Relaxed surfaces of Y5In2O2 (Imma)

Miller indices refer to the conventional cell with roughly a = 6.8 Å, b = 18.7 Å, c = 6.8 Å. A slab's termination, or an adsorbate's site, needn't be the most stable one. Unless it was free, the lattice is the bulk crystal's, which may come from another functional.

A (010) slab with H added as an adsorbate (1 H, 4 In, 4 O and 10 Y atoms), relaxed in RPBE with the first 10 atoms held:
19
Lattice="6.8193 0 0 0 6.8811 0 0 0 22.6111" pbc="T T F"
Y 3.41 3.549 6.508
Y 0 6.773 6.508
In 0 3.478 6.727
In 3.41 6.844 6.727
Y 1.705 1.72 8.844
Y 5.114 1.72 8.844
O 0 0 8.99
O 3.41 3.441 8.99
Y 1.705 5.161 9.136
Y 5.114 5.161 9.136
In 0.002 3.557 11.435
In 3.413 6.801 11.372
Y 0.002 0.319 11.585
Y 3.409 3.149 11.586
O 3.416 3.866 13.548
O 0.01 6.511 13.614
Y 1.804 5.298 13.887
Y 5.038 5.288 13.884
H 3.426 5.939 15.245

A (010) slab with OH added as an adsorbate (1 H, 4 In, 5 O and 10 Y atoms), relaxed in RPBE with the first 10 atoms held:
20
Lattice="6.8193 0 0 0 6.8811 0 0 0 22.6111" pbc="T T F"
Y 3.41 3.549 6.508
Y 0 6.773 6.508
In 0 3.478 6.727
In 3.41 6.844 6.727
Y 1.705 1.72 8.844
Y 5.114 1.72 8.844
O 0 0 8.99
O 3.41 3.441 8.99
Y 1.705 5.161 9.136
Y 5.114 5.161 9.136
In 6.817 3.523 11.366
In 3.408 6.773 11.427
Y 0 0.264 11.596
Y 3.408 3.136 11.593
O 3.404 3.813 13.628
O 6.815 6.437 13.566
Y 1.619 5.023 13.954
Y 5.182 5.034 13.951
O 6.805 4.312 15.381
H 6.801 3.435 15.793

A (011) slab with H added as an adsorbate (1 H, 16 In, 16 O and 40 Y atoms), relaxed in RPBE with the first 51 atoms held:
73
Lattice="10.6125 0 0 -4.3819 12.9155 0 0 0 28.2307" pbc="T T F"
O 8.137 2.764 6.802
Y 6.131 2.087 6.856
Y 3.897 8.522 7.038
In 5.266 5.446 7.385
In 3.112 11.8 7.376
Y 9.418 1.395 7.933
Y 8.315 4.625 7.938
Y 7.297 7.812 7.955
Y 6.164 11.166 7.954
O 4.307 1.467 8.114
O 2.109 7.916 8.148
Y 2.185 0.755 8.559
Y -0.025 7.178 8.559
In -1.187 10.402 8.821
In 1.023 3.947 8.853
Y 5.352 0.012 9.533
Y 4.256 3.248 9.551
Y 3.093 6.447 9.644
Y 1.996 9.681 9.63
O -2.184 6.479 9.694
O -4.374 12.904 9.695
In 5.278 8.995 10.238
In 7.467 2.536 10.351
Y 6.279 5.735 10.841
Y 4.084 12.192 10.844
O 4.164 4.999 11.03
O 1.962 11.483 11.012
Y 0.123 1.864 11.19
Y -0.962 5.049 11.198
Y -2.059 8.326 11.202
Y -3.145 11.526 11.2
In 3.165 1.084 11.941
In 0.963 7.522 11.972
Y 0.275 10.94 12.321
Y 2.518 4.416 12.371
O 0.016 3.597 12.871
O -2.167 10.075 12.86
Y 8.186 2.733 13.41
Y 5.944 9.256 13.36
In 7.499 6.151 13.759
In 5.296 12.588 13.79
Y 0.994 2.146 14.531
Y -0.092 5.346 14.529
Y -1.189 8.624 14.532
Y -2.274 11.808 14.54
O 6.5 2.189 14.718
O 4.298 8.673 14.701
Y 4.378 1.48 14.887
Y 2.183 7.938 14.889
In 0.995 11.137 15.379
In 3.184 4.677 15.492
O 2.252 0.775 16.018
O 0.04 7.196 16.039
Y 6.461 3.976 16.121
Y 5.364 7.209 16.078
Y 7.476 0.73 16.19
Y 4.219 10.409 16.181
In -0.959 3.264 16.923
In -3.167 9.724 16.886
Y 0.055 0.016 17.185
Y -2.129 6.497 17.17
O 6.352 5.754 17.58
O 4.187 12.21 17.587
Y 2.348 2.517 17.739
Y 1.173 5.845 17.774
Y 0.144 9.038 17.778
Y -0.952 12.28 17.82
In 3.196 8.229 18.349
In 5.373 1.863 18.376
H 1.653 0.534 18.637
Y 4.567 5.176 18.727
O 0.338 10.91 18.904
Y 2.348 11.575 18.851

A (011) slab with OH added as an adsorbate (1 H, 16 In, 17 O and 40 Y atoms), relaxed in RPBE with the first 51 atoms held:
74
Lattice="10.6125 0 0 -4.3819 12.9155 0 0 0 28.2307" pbc="T T F"
O 8.137 2.764 6.802
Y 6.131 2.087 6.856
Y 3.897 8.522 7.038
In 5.266 5.446 7.385
In 3.112 11.8 7.376
Y 9.418 1.395 7.933
Y 8.315 4.625 7.938
Y 7.297 7.812 7.955
Y 6.164 11.166 7.954
O 4.307 1.467 8.114
O 2.109 7.916 8.148
Y 2.185 0.755 8.559
Y -0.025 7.178 8.559
In -1.187 10.402 8.821
In 1.023 3.947 8.853
Y 5.352 0.012 9.533
Y 4.256 3.248 9.551
Y 3.093 6.447 9.644
Y 1.996 9.681 9.63
O -2.184 6.479 9.694
O -4.374 12.904 9.695
In 5.278 8.995 10.238
In 7.467 2.536 10.351
Y 6.279 5.735 10.841
Y 4.084 12.192 10.844
O 4.164 4.999 11.03
O 1.962 11.483 11.012
Y 0.123 1.864 11.19
Y -0.962 5.049 11.198
Y -2.059 8.326 11.202
Y -3.145 11.526 11.2
In 3.165 1.084 11.941
In 0.963 7.522 11.972
Y 0.275 10.94 12.321
Y 2.518 4.416 12.371
O 0.016 3.597 12.871
O -2.167 10.075 12.86
Y 8.186 2.733 13.41
Y 5.944 9.256 13.36
In 7.499 6.151 13.759
In 5.296 12.588 13.79
Y 0.994 2.146 14.531
Y -0.092 5.346 14.529
Y -1.189 8.624 14.532
Y -2.274 11.808 14.54
O 6.5 2.189 14.718
O 4.298 8.673 14.701
Y 4.378 1.48 14.887
Y 2.183 7.938 14.889
In 0.995 11.137 15.379
In 3.184 4.677 15.492
O 2.244 0.775 16.046
O 0.036 7.196 16.044
Y 6.451 3.988 16.107
Y 5.362 7.219 16.089
Y 7.466 0.74 16.195
Y 4.207 10.412 16.169
In -0.962 3.272 16.905
In -3.174 9.716 16.866
Y 0.031 0.007 17.198
Y -2.129 6.486 17.17
O 6.349 5.755 17.582
O 4.178 12.207 17.592
Y 2.356 2.543 17.746
Y 1.179 5.855 17.779
Y 0.139 9.027 17.778
Y -0.924 12.277 17.829
In 5.393 1.875 18.377
In 3.197 8.234 18.352
Y 4.57 5.171 18.733
O 1.603 0.522 18.8
O 0.332 10.895 18.918
Y 2.35 11.552 18.85
H 1.472 0.518 19.762

A (231) slab (16 In, 16 O and 40 Y atoms), relaxed in r2SCAN with the first 25 atoms held:
72
Lattice="10.4776 0 0 2.2312 14.9863 0 0 0 26.3115" pbc="T T F"
Y 4.587 1.245 11.396
In 5.316 8.32 11.5
O 2.198 5.819 11.799
Y 7.437 5.819 11.799
Y 8.552 13.312 11.799
In 9.557 3.318 12.098
Y 10.286 10.393 12.202
Y 1.229 0.597 12.545
Y 2.345 8.09 12.545
O 6.259 0.432 12.564
In 5.41 13.108 12.761
Y 4.341 5.132 13.077
Y 8.334 0.687 13.234
O 2.214 10.403 13.156
In 9.496 7.698 13.55
O 6.416 5.387 13.748
Y 0.969 5.222 13.766
Y 2.084 12.715 13.766
Y 4.621 10.412 14.11
In 3.119 2.501 14.213
O 0 0 14.513
Y 5.239 0 14.513
Y 6.354 7.493 14.513
In 9.59 12.485 14.812
Y 8.088 4.574 14.916
In 1.238 4.369 8.242
Y 3.455 1.894 8.33
Y 4.265 9.711 8.287
O 8.742 2.118 8.576
Y 8.528 4.221 8.802
Y 7.026 7.694 8.928
In 7.524 14.122 8.906
Y 9.905 11.758 9.065
Y 0.248 1.512 9.194
O 4.565 11.537 9.429
In 11.819 9.108 9.488
Y 3.534 6.418 9.616
Y 4.601 13.848 9.656
O 8.464 6.274 9.818
Y 7.48 1.168 9.937
In 5.453 3.901 10.041
O 2.341 1.267 10.425
Y 6.581 11.03 10.399
Y 10.591 6.406 10.513
In 11.749 13.773 10.8
O 8.804 11.28 10.85
Y 2.168 3.601 11.03
Y 3.093 11.13 11.077
Y 10.508 2.206 15.288
Y 11.795 9.691 15.252
In 3.151 7.034 15.501
O 6.108 9.528 15.474
Y 4.337 14.387 15.817
O 10.334 4.547 15.887
Y 8.325 9.81 15.963
In 7.238 1.904 16.274
Y 5.196 4.659 16.371
O 6.459 14.554 16.504
Y 10.3 6.961 16.653
In 3.102 11.682 16.828
Y 11.389 14.327 16.797
O 10.334 9.251 16.887
Y 1.947 4.309 17.121
Y 4.979 9.02 17.239
In 7.38 6.691 17.403
Y 4.148 1.611 17.497
Y 8.092 13.283 17.462
O 3.935 3.721 17.733
Y 9.22 3.918 17.979
In 0.971 1.454 18.077
Y 10.663 11.116 18.078
O 10.128 13.181 18.161

A (011) slab (8 In, 8 O and 20 Y atoms), relaxed in r2SCAN with the first 14 atoms held:
36
Lattice="6.7344 0 0 3.3672 9.9218 0 0 0 27.5614" pbc="T T F"
In 6.734 7.707 11.518
Y 3.367 7.658 12.094
O 3.367 5.467 12.229
Y 1.684 0.727 12.38
Y 5.051 0.727 12.38
In 6.734 3.293 13.124
Y 3.367 3.702 13.534
O 3.367 1.16 14.027
Y 6.734 8.541 14.52
In 3.367 8.949 14.93
Y 1.684 1.594 15.675
Y 5.051 1.594 15.675
O 6.734 6.776 15.825
Y 6.734 4.584 15.96
Y 6.734 6.358 8.117
O 6.734 8.459 8.053
In 3.367 6.619 8.651
Y 5.049 9.215 9.171
Y 8.42 9.215 9.171
O 6.734 4.453 9.377
Y 6.734 2.242 9.738
In 3.367 2.181 10.089
Y 1.686 4.968 10.792
Y 5.048 4.968 10.792
O 6.734 0.015 10.894
In 3.367 4.455 16.599
O 6.734 2.32 17.135
Y 5.056 7.292 17.225
Y 8.413 7.292 17.225
In 3.367 0.138 17.999
Y 6.734 0.055 18.287
O 3.367 7.749 18.679
Y 1.627 2.954 18.863
Y 5.107 2.954 18.863
In 6.734 5.587 19.39
Y 3.367 5.891 19.816

A (031) slab (24 In, 24 O and 60 Y atoms), relaxed in r2SCAN with the first 38 atoms held:
108
Lattice="13.4688 0 0 3.3672 13.8039 0 0 0 29.0509" pbc="T T F"
O 6.734 5.004 12.234
O 13.469 5.004 12.234
In 6.734 8.981 12.739
In 13.469 8.981 12.739
Y 3.367 9.533 12.914
Y 10.102 9.533 12.914
Y 1.684 6.361 13.265
Y 5.051 6.361 13.265
Y 8.418 6.361 13.265
Y 11.785 6.361 13.265
O 6.734 13.317 13.526
O 13.469 13.317 13.526
In 3.367 3.354 13.859
In 10.102 3.354 13.859
Y 6.734 3.577 14.393
Y 13.469 3.577 14.393
Y 1.684 0.605 14.525
Y 5.051 0.605 14.525
Y 8.418 0.605 14.525
Y 11.785 0.605 14.525
O 3.367 7.507 14.525
O 10.102 7.507 14.525
Y 6.734 11.436 14.658
Y 13.469 11.436 14.658
In 3.367 11.659 15.192
In 10.102 11.659 15.192
O 6.734 1.696 15.525
O 13.469 1.696 15.525
Y 5.051 8.652 15.786
Y 8.418 8.652 15.786
Y 11.785 8.652 15.786
Y 15.152 8.652 15.786
Y 3.367 5.481 16.136
Y 10.102 5.481 16.136
In 6.734 6.032 16.312
In 13.469 6.032 16.312
O 6.734 10.009 16.817
O 13.469 10.009 16.817
Y 3.381 4.228 8.269
Y 10.089 4.225 8.268
O 13.469 0.034 8.365
In 6.735 3.834 8.373
In 13.468 3.876 8.372
Y 1.728 1.223 8.602
Y 4.986 1.224 8.612
Y 8.481 1.225 8.615
Y 11.739 1.222 8.603
O 6.739 8.285 9.132
O 13.463 8.288 9.136
In 6.817 12.23 9.299
In 13.385 12.232 9.3
Y 8.371 9.462 9.819
Y 11.83 9.464 9.818
Y 5.115 9.449 9.868
Y 15.086 9.455 9.868
O 3.382 2.472 9.959
O 10.087 2.472 9.962
Y 3.369 12.487 10.038
Y 6.739 6.447 10.151
Y 13.464 6.454 10.168
Y 10.099 12.505 10.327
In 3.368 6.594 10.497
In 10.1 6.594 10.499
O 3.368 10.409 10.918
O 10.1 10.408 10.935
Y 1.686 3.649 11.174
Y 11.783 3.648 11.175
Y 5.042 3.67 11.183
Y 8.427 3.67 11.184
Y 3.353 0.552 11.562
Y 10.116 0.554 11.562
In 13.468 1.122 11.837
In 6.735 1.208 11.85
In 10.101 0.001 17.201
In 3.368 0.087 17.213
Y 6.72 0.656 17.489
Y 13.483 0.657 17.489
Y 11.776 11.343 17.867
Y 15.161 11.343 17.868
Y 5.048 11.365 17.877
Y 8.42 11.365 17.876
O 3.367 4.604 18.133
O 10.103 4.605 18.116
In 3.366 8.419 18.554
In 10.103 8.419 18.552
Y 10.104 2.509 18.723
Y 6.739 8.559 18.883
Y 13.464 8.566 18.9
Y 3.365 2.526 19.013
O 3.353 12.541 19.091
O 10.116 12.541 19.089
Y 8.373 5.549 19.233
Y 1.62 5.564 19.183
Y 5.117 5.558 19.183
Y 11.832 5.552 19.232
In 6.818 2.781 19.751
In 13.386 2.783 19.752
O 6.74 6.725 19.915
O 13.464 6.728 19.919
Y 5.006 13.79 20.449
Y 8.464 13.791 20.448
Y 11.722 13.789 20.436
Y 15.217 13.789 20.439
O 3.367 1.175 20.686
In 6.736 11.137 20.678
In 13.469 11.179 20.678
Y 3.354 10.785 20.782
Y 10.115 10.788 20.783

A (141) slab (16 In, 16 O and 40 Y atoms), relaxed in r2SCAN with the first 29 atoms held:
72
Lattice="9.5606 0 0 4.707 13.354 0 0 0 28.7262" pbc="T T F"
O 9.407 3.364 12.588
In 11.848 6.666 12.648
Y 11.914 9.823 12.583
In 11.811 13.318 12.623
Y 7.17 3.255 12.694
O 4.744 9.932 12.694
O 9.524 9.932 12.694
In 7.2 13.198 12.74
O 4.934 3.145 12.801
In 7.237 6.546 12.766
Y 7.134 10.04 12.806
Y 4.492 4.929 14.002
Y 9.542 8.112 14.252
Y 4.456 11.921 14.325
Y 4.799 1.544 14.363
Y 9.849 4.52 14.401
Y 4.762 8.329 14.475
Y 9.812 11.512 14.724
Y 7.17 6.401 15.92
O 9.37 13.296 15.925
In 7.104 3.243 15.986
O 4.78 6.51 16.032
O 9.561 6.51 16.032
In 7.068 9.896 15.961
Y 7.134 13.187 16.032
In 2.493 3.123 16.103
Y 2.39 6.618 16.143
In 12.017 9.776 16.078
O 4.897 13.077 16.138
Y 8.198 6.929 7.898
Y 4.822 8.652 7.903
Y 9.592 1.881 8.1
Y 5.203 5.016 8.515
In 2.388 3.452 9.109
O 4.435 6.916 9.228
Y 7.262 13.243 9.188
Y 11.788 6.687 9.277
Y 6.961 0.019 9.398
In 7.179 9.911 9.403
In 11.854 9.954 9.355
O 0.204 0.193 9.533
In 7.281 3.105 9.491
O 9.547 6.667 9.492
O 4.728 0.104 9.649
Y 4.745 11.475 10.736
Y 9.491 4.845 10.839
Y 4.479 2.026 10.915
Y 9.327 8.311 10.946
Y 4.96 7.938 11.134
Y 9.498 11.699 11.116
Y 9.861 1.503 11.483
Y 9.299 1.552 17.303
Y 4.796 4.708 17.575
Y 4.668 11.461 17.645
Y 5.204 0.997 17.818
Y 9.619 4.902 17.94
Y 9.213 8.396 17.882
Y 5.051 8.093 18.003
O 4.895 2.908 19.041
O 9.413 2.933 19.198
In 7.158 6.23 19.16
In 6.91 13.323 19.183
Y 2.687 3.052 19.303
In 2.476 6.451 19.255
O 4.679 9.888 19.299
Y 11.949 9.654 19.409
O 9.805 9.794 19.408
Y 7.046 3.155 19.532
In 12.101 12.988 19.827
Y 9.071 11.548 20.217
Y 9.696 1.457 20.768
Y 5.374 11.071 20.875

A (101) slab (12 In, 12 O and 30 Y atoms), relaxed in r2SCAN with the first 18 atoms held:
54
Lattice="9.5606 0 0 -4.7803 9.3236 0 0 0 27.6202" pbc="T T F"
In 2.361 2.313 12.43
In 2.361 7.01 12.43
Y 0.055 0.156 12.514
Y 0.055 4.662 12.514
Y 0.055 9.168 12.514
In 7.31 2.313 12.598
In -2.251 7.01 12.598
Y 4.565 2.556 14.618
Y 4.565 6.767 14.618
O -0.081 4.662 14.751
O 0.073 0 14.904
O 4.854 0 14.904
Y 7.244 0.156 14.904
Y -2.317 4.662 14.904
Y -2.317 9.168 14.904
O 5.007 4.662 15.057
Y 0.361 2.556 15.19
Y 0.361 6.767 15.19
Y 4.898 4.662 7.551
Y 4.794 0.034 7.688
Y 4.794 9.29 7.688
In 7.096 2.19 7.79
In -2.465 7.133 7.79
In 2.482 2.342 7.926
In 2.482 6.982 7.926
O 4.714 4.662 9.731
Y -0.234 2.547 9.878
Y -0.234 6.776 9.878
O 0.021 0.044 10.118
Y 2.425 0.178 10.07
Y 2.474 4.662 10.08
Y 2.425 9.145 10.07
O 0.021 9.279 10.118
Y 5.119 2.531 10.27
O 0.248 4.662 10.301
Y 5.119 6.793 10.27
In 7.189 2.308 17.221
In -2.371 7.016 17.221
Y 4.861 0.118 17.295
Y 4.851 4.662 17.311
Y -4.7 9.206 17.295
In 2.55 2.293 17.417
In 2.55 7.03 17.417
Y -0.28 2.63 19.521
Y -0.28 6.694 19.521
O 4.905 0.046 19.636
O 4.785 4.662 19.614
O -4.656 9.277 19.636
Y 2.463 4.662 19.694
Y 2.488 0.262 19.792
Y 5.24 2.468 19.845
Y 5.24 6.855 19.845
Y 2.488 9.061 19.792
O 0.29 4.662 19.871

A (181) slab (20 In, 20 O and 50 Y atoms), relaxed in r2SCAN with the first 36 atoms held:
90
Lattice="9.5606 0 0 4.6337 21.2728 0 0 0 26.7769" pbc="T T F"
Y 9.163 16.113 11.445
Y 7.024 21.205 11.633
O 9.333 10.774 11.706
Y 4.958 15.599 11.696
O 0 0 11.773
O 4.78 0 11.773
O 4.861 10.499 11.84
Y 7.097 10.636 11.773
Y 7.17 0.068 11.913
Y 9.236 5.674 11.851
Y 5.032 5.16 12.101
Y 4.652 19.056 12.681
In 7.237 3.087 12.842
In 2.287 3.238 12.768
Y 4.725 8.488 12.821
In 11.775 13.889 12.8
In 7.163 13.739 12.873
Y 9.432 19.193 12.961
Y 4.419 11.816 13.54
Y 11.841 16.908 13.728
O 4.59 6.477 13.801
Y 9.775 11.302 13.791
Y 4.492 1.377 13.946
O 9.678 6.203 13.935
Y 2.353 6.34 13.868
O 4.67 16.976 13.868
O 9.451 16.976 13.868
Y 7.06 17.044 14.008
Y 0.288 0.863 14.196
Y 9.469 14.76 14.776
Y 9.542 4.191 14.916
In 7.031 9.593 14.895
In 7.127 20.063 14.937
In 11.738 20.214 14.863
In 2.42 9.442 14.969
Y 4.689 14.896 15.056
O 4.893 18.479 7.919
Y 5.795 16.795 8.446
In 2.361 1.195 8.844
In 7.181 1.123 8.906
Y 4.791 6.479 8.968
Y 4.561 20.011 9.249
Y 7.329 4.273 9.521
Y 11.932 15.338 9.543
O 4.549 15.495 9.573
Y 9.497 20.177 9.601
Y 2.153 4.387 9.769
O 4.934 4.474 9.864
O 9.892 14.772 9.895
O 9.498 4.298 10.027
Y 3.61 10.501 10.112
Y 9.851 9.17 10.35
Y 4.771 2.178 10.475
In 7.066 7.6 10.587
Y 9.79 12.746 10.596
Y 9.559 2.094 10.763
In 2.581 7.323 10.774
In 7.033 18.205 10.844
In 11.721 18.191 10.817
Y 9.201 7.555 15.597
O 9.548 2.114 15.942
Y 5.065 6.983 15.906
O 9.512 12.627 15.893
O 4.692 12.739 15.867
Y 7.119 12.68 15.896
O 5.084 1.95 15.989
Y 7.281 2.043 16.038
Y 11.866 12.713 16.056
Y 4.35 18.234 16.055
Y 9.646 17.924 16.271
Y 4.724 10.582 16.914
In 11.857 15.759 16.885
In 2.141 5.371 16.954
In 7.09 15.864 17.011
Y 4.574 0.012 17.129
In 7.235 5.096 17.141
Y 4.45 3.542 17.32
Y 9.499 10.531 17.251
Y 1.291 1.861 17.589
O 4.788 8.392 17.699
O 8.947 19.252 17.842
O 9.332 8.239 17.865
Y 2.57 8.308 17.948
Y 9.461 13.835 18.145
Y 6.95 8.435 18.222
Y 4.723 13.806 18.219
Y 6.959 18.847 18.235
Y 9.5 6.237 18.751
In 7.059 11.622 18.817
In 11.945 11.55 18.877

A (031) slab (12 In, 12 O and 30 Y atoms), relaxed in r2SCAN with the first 18 atoms held:
54
Lattice="6.7344 0 0 3.3672 13.8039 0 0 0 28.5453" pbc="T T F"
O 6.734 5.004 12.234
In 6.734 8.981 12.739
Y 3.367 9.533 12.914
Y 1.684 6.361 13.265
Y 5.051 6.361 13.265
O 6.734 13.317 13.526
In 3.367 3.354 13.859
Y 6.734 3.577 14.393
Y 1.684 0.605 14.525
Y 5.051 0.605 14.525
O 3.367 7.507 14.525
Y 6.734 11.436 14.658
In 3.367 11.659 15.192
O 6.734 1.696 15.525
Y 5.051 8.652 15.786
Y 8.418 8.652 15.786
Y 3.367 5.481 16.136
In 6.734 6.032 16.312
Y 3.367 4.25 8.269
O 6.734 0.017 8.378
In 6.734 3.873 8.38
Y 1.715 1.217 8.599
Y 5.02 1.217 8.599
O 6.734 8.267 9.143
In 6.734 12.192 9.324
O 3.367 2.496 9.913
Y 5.108 9.436 9.857
Y 8.361 9.436 9.857
Y 3.367 12.48 10.068
Y 6.734 6.434 10.169
In 3.367 6.583 10.501
O 3.367 10.388 10.918
Y 1.684 3.637 11.187
Y 5.05 3.637 11.187
Y 3.367 0.517 11.551
In 6.734 1.127 11.847
O 6.734 9.985 16.77
In 3.367 0.006 17.214
Y 6.734 0.628 17.474
Y 5.042 11.325 17.871
Y 8.427 11.325 17.871
O 3.367 4.582 18.115
In 3.367 8.402 18.551
Y 3.367 2.501 18.778
Y 6.734 8.538 18.889
O 3.367 12.546 19.053
Y 1.631 5.536 19.22
Y 5.104 5.536 19.22
In 6.734 2.757 19.755
O 6.734 6.708 19.925
Y 4.977 13.778 20.422
Y 8.491 13.778 20.422
In 6.734 11.17 20.672
Y 3.367 10.793 20.771

A (111) slab (20 In, 20 O and 50 Y atoms), relaxed in r2SCAN with the first 36 atoms held:
90
Lattice="9.5606 0 0 4.7437 19.2501 0 0 0 28.0724" pbc="T T F"
In 7.031 8.592 11.778
Y 9.199 18.032 12.035
O 9.641 15.883 12.133
Y 4.725 6.296 12.28
Y 11.877 15.921 12.28
O 4.553 15.959 12.428
Y 4.995 13.811 12.526
In 2.42 4 12.782
In 7.031 4.042 12.945
Y 9.199 13.953 13.08
Y 4.725 1.931 13.399
O 4.707 11.406 13.438
O 9.487 11.406 13.438
Y 11.877 11.556 13.399
Y 9.506 1.63 13.477
Y 7.097 11.255 13.477
Y 9.775 8.858 13.796
In 11.944 18.769 13.931
In 6.994 18.811 14.094
Y 4.419 9 14.35
O 4.861 6.852 14.448
Y 7.097 6.89 14.596
Y 4.689 16.515 14.596
O 9.333 6.928 14.744
Y 9.775 4.779 14.841
In 11.944 14.219 15.098
In 6.994 14.261 15.26
Y 4.419 4.921 15.395
Y 7.097 2.525 15.715
Y 4.689 12.15 15.715
Y 2.317 2.223 15.792
O 4.707 2.374 15.753
O 9.487 2.374 15.753
Y 9.469 11.848 15.792
Y 9.739 19.077 16.111
In 7.163 9.738 16.246
Y 9.503 4.66 7.669
In 2.312 2.869 8.438
In 7.176 2.819 8.469
Y 9.51 0.541 8.701
Y 4.788 0.429 8.78
In 7.24 17.663 9.436
In 11.822 17.572 9.585
Y 6.955 5.896 9.709
O 9.528 5.588 9.753
Y 2.488 5.845 9.752
Y 9.4 15.29 9.932
O 4.745 5.616 10.088
Y 4.797 3.399 10.371
Y 9.433 3.404 10.656
In 7.231 12.893 10.664
In 11.814 13.134 10.801
Y 2.36 1.167 11.039
Y 7.131 0.941 11.134
O 9.541 1.057 11.104
Y 4.7 10.714 11.113
Y 9.53 10.868 11.062
O 4.748 1.13 11.152
Y 4.979 17.895 11.513
In 2.384 8.55 11.638
Y 9.441 6.455 11.854
In 11.808 9.845 16.417
Y 14.014 19.214 16.622
O 4.822 16.989 16.819
Y 9.502 7.558 16.91
O 9.248 17.136 16.935
Y 7.098 17.079 17.123
Y 9.875 15.139 17.156
In 7.218 5.214 17.326
In 2.203 5.315 17.541
Y 4.303 15.005 17.65
O 9.431 12.535 18.02
O 4.654 12.611 18.025
Y 4.649 2.837 18.086
Y 9.522 3.059 18.102
Y 7.099 12.958 18.083
Y 11.823 12.369 18.234
In 7.072 1.047 18.527
In 2.267 0.818 18.558
Y 5.073 10.149 18.569
Y 9.066 10.306 18.864
O 9.578 8.163 19.097
Y 2.332 8.2 19.202
Y 5.094 6.183 19.326
O 4.478 8.258 19.363
Y 9.127 6.076 19.891
O 4.686 4.016 20.099
O 9.237 3.912 20.18
Y 2.482 3.899 20.325
Y 7.011 3.535 20.399

A (172) slab (24 In, 24 O and 60 Y atoms), relaxed in r2SCAN with the first 41 atoms held:
108
Lattice="14.2087 0 0 1.6699 14.9891 0 0 0 27.1455" pbc="T T F"
Y 6.364 4.037 11.493
In 14.88 13.51 11.458
Y 3.077 4.964 11.651
O 11.017 12.458 11.651
Y 13.999 5.891 11.81
In 7.153 11.406 11.845
Y 10.098 10.28 12.035
Y 12.948 1.814 12.332
Y 9.468 2.762 12.269
In 13.418 9.219 12.318
O 2.941 10.188 12.279
Y 2.28 8.078 12.652
O 9.384 8.078 12.652
O 1.618 5.969 13.024
In 5.35 6.938 12.985
Y 9.3 13.394 13.035
Y 5.82 14.343 12.972
Y 8.67 5.877 13.269
In 11.614 4.75 13.459
Y 4.768 10.266 13.493
O 7.751 3.698 13.652
Y 1.482 11.193 13.652
In 3.887 2.646 13.845
Y 12.403 12.12 13.811
Y 6.832 1.52 14.035
In 10.152 0.459 14.319
O 13.884 1.428 14.28
Y 11.352 8.043 14.332
Y 7.872 8.992 14.269
O 7.788 14.308 14.652
Y 14.892 14.308 14.652
Y 6.034 4.634 15.036
Y 2.554 5.583 14.973
O 14.231 12.198 15.025
In 3.754 13.167 14.986
Y 7.074 12.106 15.27
Y 1.502 1.506 15.494
In 10.018 10.979 15.46
Y 12.424 2.433 15.653
O 6.155 9.928 15.653
Y 9.138 3.36 15.811
Y 7.955 7.185 7.881
Y 15.078 12.63 7.91
In 12.181 13.967 8.164
O 15.812 14.581 8.232
Y 4.575 8.533 8.35
Y 4.489 5.022 8.364
Y 14.305 5.239 8.43
Y 7.302 10.664 8.406
In 4.209 11.713 8.379
O 7.925 12.682 8.432
Y 12.704 1.009 8.912
Y 9.319 1.914 8.92
In 10.238 9.469 8.889
O 14.389 10.642 8.944
O 6.666 8.531 8.987
Y 13.602 8.524 9.164
In 2.172 7.139 9.503
Y 6.424 13.711 9.543
Y 9.668 12.815 9.61
O 12.772 6.128 9.809
Y 3.061 14.44 9.833
In 8.724 5.068 9.933
Y 11.698 4.063 10.096
In 0.8 2.919 10.245
O 4.579 4.035 10.219
Y 12.727 11.508 10.19
Y 2.045 10.561 10.272
Y 3.816 1.919 10.612
O 11.023 1.892 10.645
In 7.022 0.808 10.887
Y 10.9 7.198 10.91
Y 7.467 8.207 11.016
O 5.014 14.789 10.969
Y 12.005 14.65 11.261
In 2.426 8.922 15.77
Y 5.232 7.717 16.052
O 12.189 7.617 16.328
Y 4.595 0.195 16.379
In 8.504 6.611 16.413
O 4.438 5.53 16.598
Y 9.7 14.342 16.601
Y 11.678 5.489 16.697
Y 15.187 11.849 16.99
O 10.943 3.363 17.094
In 14.682 4.494 17.128
Y 14.18 8.021 17.147
Y 4.492 10.878 17.073
Y 3.797 3.34 17.197
In 6.721 2.337 17.322
O 2.747 1.246 17.489
In 13.395 0.221 17.741
Y 7.531 9.577 17.708
Y 10.806 8.752 17.764
Y 3.639 13.851 18.144
Y 2.872 6.335 18.335
In 6.865 12.808 18.309
O 10.766 13.622 18.292
Y 6.188 5.437 18.378
O 2.816 11.727 18.385
Y 1.225 2.113 18.891
Y 11.442 2.512 18.936
O 9.285 9.737 18.874
In 13.11 10.576 18.973
Y 9.831 11.785 18.988
Y 12.726 13.772 18.97
In 4.946 8.4 19.14
Y 2.148 9.899 19.384
